Relaxed crystal structures

Mg5Tl2 (Ibam), relaxed in r2SCAN:
{"group": "Ibam", "cell": {"a": 7.277, "b": 14.085, "c": 6.27}, "sites": [["Mg", "4a", 0, 0, 0.25], ["Mg", "8g", 0, 0.2318, 0.25], ["Mg", "8j", 0.1649, 0.4109, 0], ["Tl", "8j", 0.2311, 0.6211, 0]]}

Na2Mg3Sn2 (Ibam), relaxed in r2SCAN:
{"group": "Ibam", "cell": {"a": 7.296, "b": 14.382, "c": 6.63}, "sites": [["Mg", "4a", 0, 0, 0.25], ["Mg", "8g", 0, 0.2418, 0.25], ["Na", "8j", 0.1632, 0.4141, 0], ["Sn", "8j", 0.2627, 0.6305, 0]]}

Na2Mg3Pb2 (Ibam), relaxed in r2SCAN:
{"group": "Ibam", "cell": {"a": 7.431, "b": 14.591, "c": 6.671}, "sites": [["Mg", "4a", 0, 0, 0.25], ["Mg", "8g", 0, 0.2394, 0.25], ["Na", "8j", 0.1635, 0.413, 0], ["Pb", "8j", 0.259, 0.6298, 0]]}

Li2Mg3Pb2 (Ibam), relaxed in r2SCAN:
{"group": "Ibam", "cell": {"a": 7.107, "b": 14.106, "c": 6.448}, "sites": [["Mg", "4a", 0, 0, 0.25], ["Mg", "8g", 0, 0.2414, 0.25], ["Li", "8j", 0.1513, 0.4208, 0], ["Pb", "8j", 0.2436, 0.6229, 0]]}

Li2Mg3Ge2 (Ibam), relaxed in r2SCAN:
{"group": "Ibam", "cell": {"a": 6.557, "b": 13.082, "c": 6.174}, "sites": [["Mg", "4a", 0, 0, 0.25], ["Mg", "8g", 0, 0.2441, 0.25], ["Li", "8j", 0.1426, 0.4258, 0], ["Ge", "8j", 0.2511, 0.6254, 0]]}

Li2Mg3Sn2 (Ibam), relaxed in r2SCAN:
{"group": "Ibam", "cell": {"a": 7.012, "b": 13.931, "c": 6.404}, "sites": [["Mg", "4a", 0, 0, 0.25], ["Mg", "8g", 0, 0.2433, 0.25], ["Li", "8j", 0.1492, 0.4225, 0], ["Sn", "8j", 0.2474, 0.6242, 0]]}

NaLiMg3Sn2 (Ima2), relaxed in r2SCAN:
{"group": "Ima2", "cell": {"a": 6.548, "b": 7.132, "c": 14.166}, "sites": [["Mg", "4a", 0, 0, 0], ["Mg", "4a", 0, 0, 0.2368], ["Mg", "4a", 0, 0, 0.7505], ["Na", "4b", 0.25, 0.8295, 0.4063], ["Li", "4b", 0.25, 0.1441, 0.5693], ["Sn", "4b", 0.25, 0.7484, 0.6239], ["Sn", "4b", 0.25, 0.2604, 0.3685]]}

NaLiMg3Sn2 (C2/m), relaxed in r2SCAN:
{"group": "I2/m", "cell": {"a": 7.143, "b": 6.545, "c": 14.162, "beta": 87.09}, "sites": [["Mg", "4g", 0, 0.2422, 0], ["Mg", "8j", -0.0034, 0.2505, 0.2438], ["Na", "4i", 0.1667, 0, 0.4141], ["Li", "4i", 0.3569, 0, 0.925], ["Sn", "4i", 0.2632, 0, 0.63], ["Sn", "4i", 0.2502, 0, 0.1256]]}
